Relaxed point defects in PAsB2 (Pca21)

Each is one defect in a periodic cell, named by the atoms that it adds and removes. Nearby atoms may have rearranged, and its site needn't be the most stable one. Unless it was free, the lattice is the bulk crystal's, which may come from another functional.

One P vacancy (As32B64P31, charge -3), loosely relaxed in r2SCAN:
127
Lattice="0 6.5695 -10.8091 0 6.5695 10.8091 11.3694 6.5695 0" pbc="T T T"
B 7.996 12.255 -8.831
B 5.239 10.608 -8.728
As 1.391 7.448 -8.109
P 4.229 9.041 -8.114
P 7.093 10.668 -8.112
As 9.941 12.322 -8.113
B 4.213 8.975 -6.152
B 7.057 10.732 -6.151
B 1.444 7.339 -6.049
B 9.973 12.377 -6.047
As 0.451 9.054 -5.453
P 0.47 5.754 -5.427
P 3.309 7.39 -5.421
As 6.136 9.027 -5.419
As 3.274 10.673 -5.427
As 8.983 10.672 -5.418
P 6.152 12.313 -5.418
P 8.992 13.955 -5.407
B 0.499 5.686 -3.442
B 6.183 5.688 -3.431
B 3.339 7.453 -3.43
B 9.024 7.465 -3.442
B 0.415 9.098 -3.352
B 6.183 12.252 -3.428
B 9.021 14.01 -3.433
B 0.411 2.53 -3.343
B 3.254 4.043 -3.346
B 6.097 9.098 -3.33
B 3.25 10.612 -3.333
B 8.944 10.613 -3.333
P 1.406 4.103 -2.716
As 4.244 5.743 -2.698
As 1.4 7.394 -2.697
As 7.093 7.397 -2.697
P 4.244 9.037 -2.705
P 9.931 9.037 -2.703
P 1.398 10.673 -2.708
P 7.092 10.671 -2.701
As 4.244 12.314 -2.701
As 9.934 12.313 -2.693
As 7.093 13.96 -2.693
P 9.932 15.601 -2.713
B 1.419 4.168 -0.782
B 9.987 9.003 -0.761
B 4.279 8.973 -0.742
B 1.435 10.738 -0.743
B 7.132 10.734 -0.738
B 9.908 12.351 -0.65
B 9.975 15.533 -0.75
B 4.184 5.806 -0.629
B 1.357 7.317 -0.623
B 7.045 7.338 -0.632
B 4.195 12.379 -0.633
B 7.049 13.891 -0.629
As 2.347 2.501 0.016
As 5.2 4.107 -0.008
P 2.319 5.716 0.012
P 8.024 5.751 -0.011
P 5.175 7.385 -0.008
P 10.856 7.413 -0.003
As 2.353 9.028 -0.003
As 8.066 9.034 0
As 5.206 10.677 -0.006
P 2.329 12.329 -0.006
P 8.048 12.311 -0.005
P 10.858 13.943 -0.001
P 5.179 13.96 -0.009
As 8.05 15.599 -0.009
As 10.879 17.246 -0.004
As 10.912 10.671 0.074
B 2.247 5.575 2.015
B 5.136 7.439 1.979
B 10.809 7.479 1.992
B 2.296 12.28 1.984
B 8.045 12.251 1.989
B 5.15 14.029 1.977
B 10.814 14.014 1.991
B 2.348 2.646 2.121
B 2.387 9.085 2.084
B 8.1 9.082 2.095
B 5.249 10.612 2.082
B 8.086 15.66 2.079
B 10.911 17.177 2.083
As 4.221 5.732 2.702
As 1.397 7.357 2.692
As 7.08 7.394 2.697
P 4.245 9.033 2.694
P 9.949 9.068 2.716
P 1.399 10.676 2.694
P 7.112 10.672 2.695
As 10.03 12.211 2.679
As 4.243 12.318 2.699
As 7.104 13.947 2.697
P 9.943 15.595 2.694
B 1.775 4.132 2.831
B 1.374 4.173 4.519
B 9.88 8.942 4.65
B 4.217 8.968 4.654
B 1.367 10.736 4.654
B 7.065 10.733 4.657
B 9.974 12.393 4.745
B 9.896 15.537 4.653
B 4.289 5.8 4.766
B 1.448 7.322 4.755
B 7.132 7.322 4.764
B 4.295 12.38 4.763
B 7.14 13.896 4.761
P 0.474 5.731 5.358
P 3.309 7.387 5.387
As 0.453 9.024 5.383
As 6.14 9.029 5.392
As 3.296 10.674 5.385
As 8.994 10.675 5.385
P 6.16 12.315 5.388
P 9.002 13.949 5.386
B 0.504 5.687 7.358
B 3.338 7.456 7.377
B 6.097 9.095 7.481
B 8.942 10.613 7.472
As 1.401 7.4 8.113
P 4.244 9.038 8.105
P 7.092 10.672 8.102
As 9.933 12.32 8.102
B 4.27 8.974 10.069
B 7.124 10.735 10.064
B 1.357 7.351 10.186
B 9.891 12.389 10.172

One P vacancy (As32B64P31, charge -1), relaxed in r2SCAN:
127
Lattice="0 6.5695 -10.8091 0 6.5695 10.8091 11.3694 6.5695 0" pbc="T T T"
B 2.5 9.09 -8.834
B 5.293 10.609 -8.751
B 8.035 12.262 -8.831
B 10.884 14.051 -8.811
As 1.446 7.46 -8.109
P 4.282 9.046 -8.142
P 7.131 10.674 -8.112
As 9.968 12.331 -8.097
B 4.182 8.991 -6.185
B 7.062 10.734 -6.153
B 1.45 7.345 -6.046
B 9.982 12.374 -6.034
As 3.128 10.675 -5.578
P 0.481 5.75 -5.426
P 3.313 7.397 -5.432
As 0.4 9.008 -5.373
As 6.107 9.051 -5.428
As 8.987 10.676 -5.408
P 6.129 12.297 -5.429
P 8.97 13.923 -5.38
B 0.514 5.686 -3.44
B 6.203 5.692 -3.431
B 3.35 7.453 -3.443
B 9.028 7.476 -3.405
B 3.211 10.612 -3.414
B 6.183 12.248 -3.438
B 9.029 14.001 -3.403
B 0.427 2.526 -3.342
B 3.273 4.042 -3.343
B 0.412 9.089 -3.304
B 6.096 9.107 -3.34
B 8.958 10.614 -3.322
P 1.419 4.101 -2.722
As 4.266 5.746 -2.715
As 1.416 7.39 -2.698
As 7.096 7.41 -2.692
P 9.955 9.048 -2.686
P 4.237 9.051 -2.74
P 1.397 10.671 -2.705
P 7.101 10.673 -2.706
As 4.237 12.297 -2.737
As 9.958 12.303 -2.676
As 7.096 13.951 -2.692
P 9.933 15.595 -2.684
B 1.451 4.166 -0.778
B 4.292 8.984 -0.765
B 4.235 5.807 -0.658
B 10.021 9.003 -0.725
B 1.455 10.736 -0.741
B 7.153 10.734 -0.74
B 4.213 12.37 -0.656
B 9.986 15.532 -0.727
B 1.38 7.319 -0.635
B 7.073 7.346 -0.628
B 9.939 12.348 -0.611
B 7.071 13.885 -0.629
As 2.394 2.475 -0.031
As 5.23 4.106 -0.021
P 2.378 5.733 -0.033
P 8.046 5.755 -0.008
P 5.204 7.4 -0.026
P 10.891 7.408 0.005
As 2.375 9.026 -0.009
As 8.097 9.045 0.004
As 5.224 10.677 -0.018
P 2.355 12.323 -0.011
P 8.07 12.305 0
P 10.889 13.945 0.005
P 5.203 13.951 -0.026
As 8.063 15.596 -0.003
As 10.901 17.246 -0.002
As 10.974 10.67 0.104
B 2.417 5.681 1.887
B 5.198 7.463 1.959
B 8.075 12.228 1.988
B 2.334 12.273 1.978
B 5.195 14.014 1.959
B 10.874 14.009 1.993
B 2.418 9.072 2.077
B 8.182 9.142 2.093
B 5.268 10.609 2.07
B 8.118 15.662 2.079
B 10.949 17.185 2.082
As 4.281 5.727 2.674
As 1.437 7.321 2.697
As 7.151 7.411 2.707
P 4.273 9.028 2.694
P 1.431 10.67 2.697
P 7.129 10.675 2.708
As 4.274 12.317 2.698
As 7.144 13.952 2.707
P 9.967 15.6 2.707
P 10.055 9.075 2.807
As 10.029 12.292 2.787
B 11.348 10.642 2.871
B 0.991 4.15 4.437
B 4.259 5.782 4.734
B 9.855 8.915 4.733
B 4.218 8.963 4.654
B 1.38 10.731 4.655
B 7.058 10.734 4.668
B 9.901 15.545 4.666
B 1.442 7.301 4.761
B 7.121 7.31 4.771
B 4.299 12.382 4.761
B 9.922 12.434 4.829
B 7.121 13.92 4.771
P 0.405 5.754 5.414
P 3.308 7.376 5.376
As 0.459 9.021 5.383
As 6.14 9.024 5.394
As 3.305 10.673 5.385
As 8.97 10.676 5.424
P 6.161 12.325 5.392
P 8.968 13.995 5.425
B 0.494 5.688 7.391
B 3.349 7.451 7.366
B 6.115 9.093 7.478
B 8.949 10.612 7.503
As 1.413 7.395 8.107
P 4.264 9.033 8.09
P 7.101 10.673 8.109
As 9.933 12.325 8.127
B 4.312 8.973 10.044
B 7.149 10.736 10.067
B 1.379 7.339 10.171
B 9.91 12.39 10.189

One P vacancy (As32B64P31, charge -2, atomic moments summing to 0.6 μB), loosely relaxed in r2SCAN:
127
Lattice="0 6.5695 -10.8091 0 6.5695 10.8091 11.3694 6.5695 0" pbc="T T T"
B 8 12.26 -8.834
B 5.247 10.612 -8.731
As 1.405 7.452 -8.112
P 4.236 9.046 -8.114
P 7.1 10.67 -8.111
As 9.939 12.332 -8.111
B 4.215 8.978 -6.153
B 7.06 10.735 -6.152
B 1.444 7.341 -6.052
B 9.979 12.384 -6.049
P 0.474 5.756 -5.424
P 3.308 7.395 -5.422
As 6.136 9.031 -5.417
As 0.466 9.061 -5.445
As 3.28 10.678 -5.43
As 8.985 10.676 -5.421
P 6.158 12.317 -5.418
P 9.002 13.962 -5.417
B 0.501 5.682 -3.438
B 6.182 5.687 -3.43
B 3.338 7.452 -3.432
B 9.02 7.46 -3.438
B 6.186 12.256 -3.43
B 9.031 14.015 -3.431
B 0.412 2.528 -3.343
B 3.257 4.042 -3.345
B 0.417 9.098 -3.346
B 6.096 9.099 -3.331
B 3.251 10.613 -3.336
B 8.945 10.613 -3.336
P 1.408 4.098 -2.717
As 4.243 5.743 -2.699
As 1.401 7.391 -2.697
As 7.089 7.397 -2.7
P 4.242 9.037 -2.708
P 9.929 9.032 -2.713
P 1.401 10.673 -2.707
P 7.092 10.672 -2.706
As 4.245 12.315 -2.705
As 9.939 12.306 -2.689
As 7.096 13.963 -2.698
P 9.936 15.6 -2.705
B 1.428 4.157 -0.779
B 9.979 8.99 -0.771
B 4.277 8.972 -0.746
B 1.437 10.735 -0.744
B 7.126 10.736 -0.742
B 9.976 15.525 -0.741
B 4.188 5.802 -0.632
B 1.358 7.312 -0.625
B 7.042 7.334 -0.636
B 9.906 12.336 -0.629
B 4.198 12.38 -0.637
B 7.051 13.889 -0.632
As 2.355 2.493 0.015
As 5.202 4.105 -0.008
P 2.323 5.713 0.007
P 8.025 5.751 -0.014
P 5.174 7.386 -0.014
P 10.863 7.407 -0.016
As 2.352 9.025 -0.007
As 8.056 9.035 -0.017
As 5.199 10.677 -0.01
P 2.332 12.325 -0.01
P 8.042 12.308 -0.002
P 10.861 13.929 0.003
P 5.182 13.96 -0.012
As 8.049 15.595 -0.008
As 10.883 17.241 -0.007
As 10.92 10.631 0.067
B 2.263 5.581 2.008
B 5.142 7.451 1.972
B 10.831 7.496 1.974
B 2.294 12.278 1.979
B 8.019 12.253 1.99
B 5.148 14.032 1.975
B 10.82 13.977 1.995
B 2.355 2.653 2.117
B 2.381 9.081 2.079
B 8.073 9.109 2.07
B 5.229 10.616 2.076
B 8.088 15.658 2.079
B 10.916 17.178 2.08
As 4.237 5.736 2.703
As 1.401 7.349 2.696
As 7.085 7.396 2.701
P 4.238 9.034 2.695
P 9.904 9.06 2.716
P 1.401 10.675 2.695
P 7.082 10.681 2.697
As 9.973 12.199 2.728
As 4.236 12.324 2.699
As 7.095 13.953 2.702
P 9.942 15.583 2.696
B 1.788 4.13 2.83
B 1.378 4.177 4.521
B 4.213 8.969 4.654
B 9.896 8.982 4.661
B 1.366 10.737 4.654
B 7.056 10.736 4.661
B 9.897 15.537 4.654
B 4.296 5.806 4.764
B 1.447 7.323 4.756
B 7.138 7.331 4.765
B 4.29 12.382 4.762
B 9.969 12.393 4.772
B 7.135 13.899 4.764
P 0.478 5.733 5.364
P 3.31 7.387 5.387
As 0.454 9.026 5.385
As 6.136 9.031 5.392
As 3.294 10.676 5.385
As 8.98 10.685 5.404
P 6.153 12.319 5.39
P 8.996 13.956 5.392
B 0.504 5.685 7.362
B 3.34 7.455 7.376
B 6.098 9.095 7.48
B 8.941 10.611 7.485
As 1.403 7.399 8.109
P 4.245 9.037 8.105
P 7.089 10.672 8.106
As 9.934 12.319 8.105
B 4.275 8.973 10.067
B 7.126 10.733 10.067
B 1.365 7.347 10.179
B 9.892 12.383 10.172

One As vacancy (As31B64P32, charge -3, atomic moments summing to 1 μB), relaxed in r2SCAN:
127
Lattice="0 6.5695 -10.8091 0 6.5695 10.8091 11.3694 6.5695 0" pbc="T T T"
B 2.469 9.198 -8.758
B 8.034 12.249 -8.818
B 5.266 10.598 -8.709
P 4.225 9.034 -8.109
P 7.116 10.681 -8.102
As 9.994 12.344 -8.11
B 4.225 8.965 -6.15
B 7.079 10.736 -6.142
B 1.494 7.322 -6.017
B 10.016 12.387 -6.046
As 0.498 8.989 -5.457
P 0.518 5.781 -5.446
P 3.305 7.392 -5.429
As 6.148 9.035 -5.409
As 3.306 10.668 -5.413
As 9.005 10.686 -5.414
P 6.173 12.319 -5.413
P 9.027 13.96 -5.419
B 0.518 5.676 -3.439
B 6.2 5.686 -3.424
B 3.372 7.457 -3.429
B 9.045 7.454 -3.428
B 6.199 12.256 -3.425
B 9.049 14.022 -3.429
B 0.432 2.526 -3.332
B 3.27 4.044 -3.326
B 0.431 9.1 -3.344
B 6.113 9.101 -3.321
B 3.27 10.614 -3.326
B 8.957 10.615 -3.33
P 1.419 4.099 -2.697
As 4.262 5.747 -2.688
As 1.426 7.393 -2.702
As 7.108 7.395 -2.692
P 4.261 9.037 -2.69
P 9.95 9.039 -2.703
P 1.414 10.669 -2.703
P 7.104 10.674 -2.697
As 4.26 12.317 -2.688
As 9.957 12.313 -2.696
As 7.109 13.965 -2.694
P 9.956 15.605 -2.704
B 1.46 4.146 -0.737
B 4.296 8.982 -0.727
B 9.986 8.966 -0.747
B 1.456 10.745 -0.744
B 7.133 10.736 -0.733
B 9.984 15.544 -0.74
B 4.214 5.803 -0.619
B 1.38 7.329 -0.631
B 7.061 7.332 -0.624
B 4.199 12.384 -0.625
B 9.901 12.377 -0.628
B 7.054 13.899 -0.627
As 2.363 2.441 0.046
As 5.209 4.097 0.014
P 2.347 5.735 0.004
P 8.046 5.748 0.002
P 5.194 7.391 0
P 10.885 7.391 0.005
As 2.371 9.04 0.01
As 8.066 9.036 0.002
As 5.206 10.689 0.018
As 10.904 10.669 -0.003
P 2.342 12.315 0.034
P 8.038 12.317 -0.002
P 5.184 13.958 -0.001
P 10.883 13.958 -0.006
As 8.061 15.601 0
As 10.907 17.251 -0.001
B 10.71 7.46 1.9
B 2.38 12.136 1.924
B 2.306 5.667 1.99
B 5.166 7.455 1.99
B 8.009 12.259 1.986
B 5.149 14.026 1.986
B 10.854 14.021 1.983
B 2.398 9.105 2.094
B 8.106 9.116 2.088
B 5.25 10.639 2.102
B 10.948 10.601 2.082
B 8.1 15.668 2.086
B 10.952 17.188 2.082
P 1.439 4.071 2.694
As 4.257 5.735 2.708
As 1.427 7.387 2.704
As 7.115 7.398 2.709
P 9.97 9.015 2.687
P 4.258 9.051 2.706
P 1.443 10.697 2.687
P 7.101 10.677 2.706
As 4.201 12.337 2.701
As 9.951 12.306 2.702
As 7.093 13.968 2.708
P 9.955 15.612 2.701
B 9.932 8.963 4.649
B 1.387 10.746 4.65
B 1.383 4.154 4.653
B 4.228 8.977 4.665
B 7.075 10.74 4.666
B 9.919 15.545 4.662
B 4.309 5.806 4.773
B 1.465 7.327 4.769
B 7.156 7.331 4.774
B 4.301 12.389 4.766
B 9.998 12.376 4.767
B 7.152 13.902 4.773
P 0.492 5.739 5.391
P 3.33 7.391 5.396
As 0.475 9.04 5.393
As 6.152 9.034 5.4
As 3.306 10.686 5.397
As 9.004 10.666 5.393
P 6.166 12.321 5.394
P 9.017 13.96 5.393
B 0.518 5.685 7.376
B 3.352 7.455 7.383
B 6.11 9.099 7.487
B 8.957 10.608 7.477
As 1.418 7.395 8.124
P 4.256 9.036 8.117
P 7.105 10.673 8.111
As 9.952 12.31 8.113
B 4.28 8.966 10.078
B 7.135 10.737 10.076
B 1.372 7.32 10.178
B 9.907 12.384 10.174

One As vacancy (As31B64P32, charge -1, atomic moments summing to 1 μB), loosely relaxed in r2SCAN:
127
Lattice="0 6.5695 -10.8091 0 6.5695 10.8091 11.3694 6.5695 0" pbc="T T T"
B 2.403 9.162 -8.76
B 8.034 12.261 -8.826
B 5.239 10.596 -8.723
P 4.205 9.003 -8.097
P 7.109 10.676 -8.105
As 10.017 12.349 -8.103
B 4.224 8.964 -6.141
B 7.075 10.736 -6.146
B 10.013 12.387 -6.042
B 1.492 7.331 -5.947
P 0.512 5.763 -5.431
P 3.323 7.387 -5.411
As 0.488 9.009 -5.435
As 6.148 9.035 -5.411
As 3.307 10.671 -5.412
As 9.002 10.684 -5.417
P 6.175 12.32 -5.414
P 9.025 13.961 -5.417
B 0.517 5.682 -3.426
B 6.2 5.687 -3.424
B 3.369 7.453 -3.416
B 9.045 7.454 -3.425
B 6.201 12.257 -3.427
B 9.046 14.024 -3.427
B 0.431 2.525 -3.33
B 3.271 4.042 -3.325
B 0.429 9.098 -3.333
B 6.114 9.099 -3.324
B 3.272 10.611 -3.327
B 8.959 10.616 -3.332
P 1.419 4.099 -2.7
As 4.264 5.743 -2.689
As 1.424 7.394 -2.695
As 7.108 7.396 -2.694
P 4.264 9.036 -2.693
P 9.949 9.04 -2.704
P 1.418 10.668 -2.705
P 7.106 10.673 -2.702
As 4.262 12.313 -2.697
As 9.949 12.315 -2.696
As 7.107 13.966 -2.696
P 9.951 15.606 -2.701
B 1.449 4.16 -0.739
B 4.299 8.976 -0.732
B 9.985 8.978 -0.748
B 1.456 10.734 -0.747
B 7.136 10.736 -0.739
B 9.982 15.546 -0.739
B 4.216 5.803 -0.625
B 1.375 7.329 -0.631
B 7.062 7.332 -0.63
B 4.212 12.378 -0.634
B 9.896 12.384 -0.631
B 7.054 13.902 -0.631
As 2.356 2.453 0.02
As 5.21 4.1 0.004
P 2.35 5.742 -0.003
P 8.046 5.752 -0.003
P 5.197 7.388 -0.004
P 10.889 7.405 0.002
As 2.373 9.031 0
As 8.062 9.036 -0.004
As 5.214 10.681 0.005
As 10.897 10.683 -0.006
P 2.35 12.31 0.009
P 8.033 12.32 -0.005
P 5.187 13.958 -0.005
P 10.88 13.962 -0.006
As 8.056 15.603 -0.003
As 10.906 17.248 -0.004
B 10.789 7.482 1.916
B 2.382 12.125 1.918
B 2.316 5.681 1.983
B 5.172 7.45 1.985
B 8.003 12.264 1.983
B 5.151 14.02 1.982
B 10.851 14.028 1.982
B 2.406 9.084 2.085
B 8.108 9.105 2.081
B 5.252 10.622 2.088
B 10.934 10.626 2.075
B 8.096 15.668 2.082
B 10.948 17.185 2.078
P 1.413 4.085 2.702
As 4.257 5.737 2.71
As 1.421 7.388 2.709
As 7.117 7.398 2.71
P 4.264 9.038 2.706
P 9.981 9.032 2.698
P 1.432 10.677 2.696
P 7.106 10.677 2.706
As 4.226 12.329 2.711
As 9.941 12.321 2.708
As 7.092 13.971 2.709
P 9.95 15.615 2.704
B 1.383 4.16 4.659
B 4.232 8.973 4.665
B 9.929 8.968 4.657
B 1.39 10.738 4.655
B 7.076 10.738 4.666
B 9.917 15.545 4.664
B 4.309 5.805 4.772
B 1.466 7.327 4.771
B 7.158 7.331 4.772
B 4.306 12.381 4.772
B 9.994 12.38 4.771
B 7.15 13.902 4.772
P 0.49 5.743 5.394
P 3.331 7.389 5.395
As 0.473 9.035 5.395
As 6.156 9.033 5.4
As 3.311 10.677 5.399
As 9.003 10.671 5.397
P 6.17 12.318 5.396
P 9.014 13.962 5.396
B 0.518 5.684 7.379
B 3.357 7.451 7.381
B 6.113 9.099 7.487
B 8.959 10.612 7.483
As 1.422 7.393 8.113
P 4.257 9.035 8.112
P 7.106 10.674 8.11
As 9.953 12.314 8.114
B 4.286 8.967 10.075
B 7.138 10.738 10.074
B 1.382 7.323 10.175
B 9.913 12.385 10.177

One As vacancy (As31B64P32, charge -2, atomic moments summing to 0.5 μB), loosely relaxed in r2SCAN:
127
Lattice="0 6.5695 -10.8091 0 6.5695 10.8091 11.3694 6.5695 0" pbc="T T T"
B 2.457 9.181 -8.751
B 8.031 12.253 -8.819
B 5.269 10.602 -8.714
P 4.226 9.04 -8.108
P 7.117 10.682 -8.099
As 9.989 12.347 -8.106
B 4.226 8.965 -6.15
B 7.079 10.736 -6.14
B 1.485 7.323 -6.013
B 10.012 12.384 -6.045
As 0.495 8.997 -5.457
P 0.512 5.776 -5.44
P 3.3 7.395 -5.43
As 6.146 9.036 -5.41
As 3.307 10.668 -5.415
As 9.004 10.683 -5.412
P 6.174 12.319 -5.412
P 9.027 13.961 -5.419
B 0.515 5.674 -3.434
B 6.197 5.687 -3.424
B 3.368 7.454 -3.43
B 9.045 7.453 -3.426
B 6.201 12.257 -3.423
B 9.048 14.022 -3.429
B 0.433 2.523 -3.324
B 3.269 4.044 -3.322
B 0.429 9.101 -3.346
B 6.115 9.099 -3.322
B 3.27 10.61 -3.329
B 8.959 10.613 -3.328
P 1.418 4.099 -2.693
As 4.26 5.748 -2.688
As 1.421 7.392 -2.708
As 7.108 7.395 -2.692
P 4.262 9.034 -2.696
P 9.949 9.038 -2.7
P 1.416 10.67 -2.705
P 7.106 10.673 -2.698
As 4.258 12.313 -2.695
As 9.951 12.312 -2.694
As 7.109 13.967 -2.694
P 9.953 15.606 -2.705
B 1.456 4.145 -0.734
B 4.298 8.975 -0.734
B 9.985 8.969 -0.744
B 1.454 10.738 -0.745
B 7.141 10.734 -0.735
B 9.983 15.543 -0.741
B 4.213 5.8 -0.622
B 1.375 7.321 -0.638
B 7.061 7.331 -0.627
B 4.216 12.382 -0.629
B 9.902 12.374 -0.627
B 7.06 13.902 -0.628
As 2.365 2.446 0.048
As 5.211 4.098 0.013
P 2.347 5.735 0.004
P 8.044 5.75 0.003
P 5.194 7.386 -0.002
P 10.879 7.393 0.014
As 2.369 9.028 -0.005
As 8.063 9.032 0.007
As 5.216 10.681 0.004
As 10.904 10.67 0.002
P 2.347 12.322 0.003
P 8.038 12.319 -0.002
P 5.19 13.965 -0.004
P 10.881 13.958 -0.008
As 8.058 15.606 -0.001
As 10.901 17.25 -0.005
B 10.741 7.461 1.916
B 2.386 12.117 1.916
B 2.307 5.68 1.992
B 5.169 7.45 1.988
B 8.007 12.264 1.987
B 5.153 14.036 1.983
B 10.852 14.024 1.982
B 2.404 9.099 2.083
B 8.096 9.117 2.093
B 5.241 10.631 2.089
B 10.949 10.605 2.086
B 8.099 15.671 2.086
B 10.943 17.19 2.08
P 1.442 4.069 2.69
As 4.258 5.734 2.709
As 1.424 7.398 2.706
As 7.116 7.397 2.71
P 4.262 9.041 2.705
P 9.969 9.018 2.691
P 1.428 10.682 2.697
P 7.092 10.687 2.708
As 4.227 12.344 2.712
As 9.951 12.307 2.704
As 7.095 13.972 2.711
P 9.954 15.612 2.705
B 1.385 4.158 4.648
B 4.229 8.976 4.665
B 9.929 8.967 4.651
B 1.387 10.743 4.658
B 7.073 10.742 4.668
B 9.92 15.543 4.665
B 4.309 5.804 4.773
B 1.467 7.328 4.77
B 7.158 7.33 4.773
B 4.3 12.39 4.774
B 9.997 12.377 4.768
B 7.152 13.904 4.774
P 0.494 5.739 5.391
P 3.333 7.389 5.395
As 0.477 9.035 5.399
As 6.155 9.033 5.399
As 3.309 10.682 5.401
As 9.002 10.669 5.393
P 6.165 12.323 5.395
P 9.017 13.959 5.395
B 0.517 5.687 7.377
B 3.357 7.455 7.381
B 6.112 9.099 7.486
B 8.957 10.61 7.478
As 1.426 7.389 8.124
P 4.258 9.037 8.114
P 7.104 10.674 8.111
As 9.95 12.31 8.112
B 4.282 8.971 10.075
B 7.135 10.74 10.075
B 1.365 7.333 10.183
B 9.905 12.386 10.172

One B vacancy (As32B63P32, charge -3), relaxed in r2SCAN:
127
Lattice="0 6.5695 -10.8091 0 6.5695 10.8091 11.3694 6.5695 0" pbc="T T T"
B 8.001 12.243 -8.823
B 10.857 14.021 -8.82
B 2.43 9.112 -8.708
B 5.232 10.57 -8.713
As 1.437 7.391 -8.109
P 4.277 8.973 -8.111
P 7.099 10.646 -8.112
As 9.946 12.305 -8.105
B 4.218 8.985 -6.163
B 7.067 10.725 -6.15
B 1.475 7.327 -6.042
B 9.995 12.373 -6.042
P 0.491 5.747 -5.417
P 3.341 7.386 -5.421
As 0.473 9.029 -5.414
As 6.149 9.016 -5.42
As 3.31 10.668 -5.407
As 8.992 10.671 -5.411
P 6.171 12.312 -5.42
P 9.02 13.958 -5.424
B 0.516 5.682 -3.427
B 6.204 5.683 -3.43
B 3.362 7.452 -3.43
B 9.054 7.454 -3.417
B 6.199 12.257 -3.433
B 9.048 14.023 -3.446
B 0.431 2.527 -3.324
B 3.267 4.038 -3.342
B 0.43 9.099 -3.326
B 6.113 9.101 -3.33
B 3.264 10.617 -3.335
B 8.954 10.612 -3.323
P 1.425 4.101 -2.699
As 4.265 5.738 -2.696
As 1.425 7.393 -2.696
As 7.106 7.396 -2.694
P 4.26 9.04 -2.701
P 9.95 9.037 -2.692
P 1.423 10.674 -2.697
P 7.099 10.675 -2.696
As 4.258 12.305 -2.698
As 9.946 12.316 -2.696
As 7.116 13.963 -2.704
P 9.948 15.603 -2.703
B 1.459 4.156 -0.737
B 4.302 8.981 -0.739
B 9.983 8.975 -0.732
B 1.457 10.743 -0.737
B 7.133 10.744 -0.733
B 4.23 12.401 -0.656
B 7.036 13.898 -0.658
B 9.976 15.541 -0.74
B 4.225 5.799 -0.63
B 1.376 7.328 -0.631
B 7.058 7.33 -0.629
B 9.892 12.38 -0.629
As 2.395 2.459 0.005
As 5.209 4.081 0.004
P 2.358 5.743 -0.007
P 8.033 5.741 -0.003
P 5.191 7.39 -0.003
P 10.885 7.389 -0.001
As 2.376 9.035 -0.003
As 8.054 9.038 0
As 5.206 10.694 0.012
As 10.903 10.681 0.003
P 2.372 12.319 0.001
P 8.027 12.334 0.002
P 5.2 13.962 -0.011
P 10.879 13.958 -0.007
As 8.053 15.583 0.007
As 10.903 17.241 0.003
B 2.33 5.681 1.982
B 5.155 7.456 1.987
B 2.357 12.245 1.992
B 8.005 12.286 1.995
B 10.852 14.022 1.984
B 2.416 9.099 2.084
B 8.092 9.107 2.088
B 5.23 10.628 2.103
B 10.941 10.624 2.09
B 8.102 15.636 2.098
B 10.95 17.169 2.09
P 1.418 4.097 2.7
As 4.276 5.727 2.698
As 1.423 7.394 2.704
As 7.1 7.396 2.704
P 4.272 9.047 2.697
P 9.95 9.042 2.701
P 1.432 10.685 2.698
P 7.095 10.691 2.698
As 9.93 12.317 2.704
As 4.331 12.429 2.667
As 6.995 13.97 2.693
P 9.942 15.605 2.701
B 1.389 4.167 4.661
B 4.226 8.976 4.657
B 9.918 8.975 4.66
B 1.392 10.735 4.658
B 7.069 10.741 4.66
B 4.308 12.368 4.747
B 9.918 15.538 4.665
B 4.306 5.803 4.764
B 1.469 7.328 4.768
B 7.151 7.327 4.766
B 9.996 12.382 4.771
B 7.181 13.895 4.759
P 0.488 5.747 5.395
P 3.334 7.389 5.389
As 0.471 9.033 5.397
As 6.152 9.034 5.392
As 3.316 10.69 5.39
As 8.994 10.678 5.398
P 6.173 12.327 5.389
P 9.014 13.959 5.406
B 0.517 5.686 7.384
B 3.362 7.451 7.375
B 6.114 9.094 7.476
B 8.956 10.611 7.484
As 1.428 7.394 8.117
P 4.257 9.042 8.099
P 7.103 10.669 8.113
As 9.951 12.312 8.12
B 4.311 8.948 10.038
B 7.137 10.724 10.075
B 1.382 7.33 10.183
B 9.901 12.376 10.185
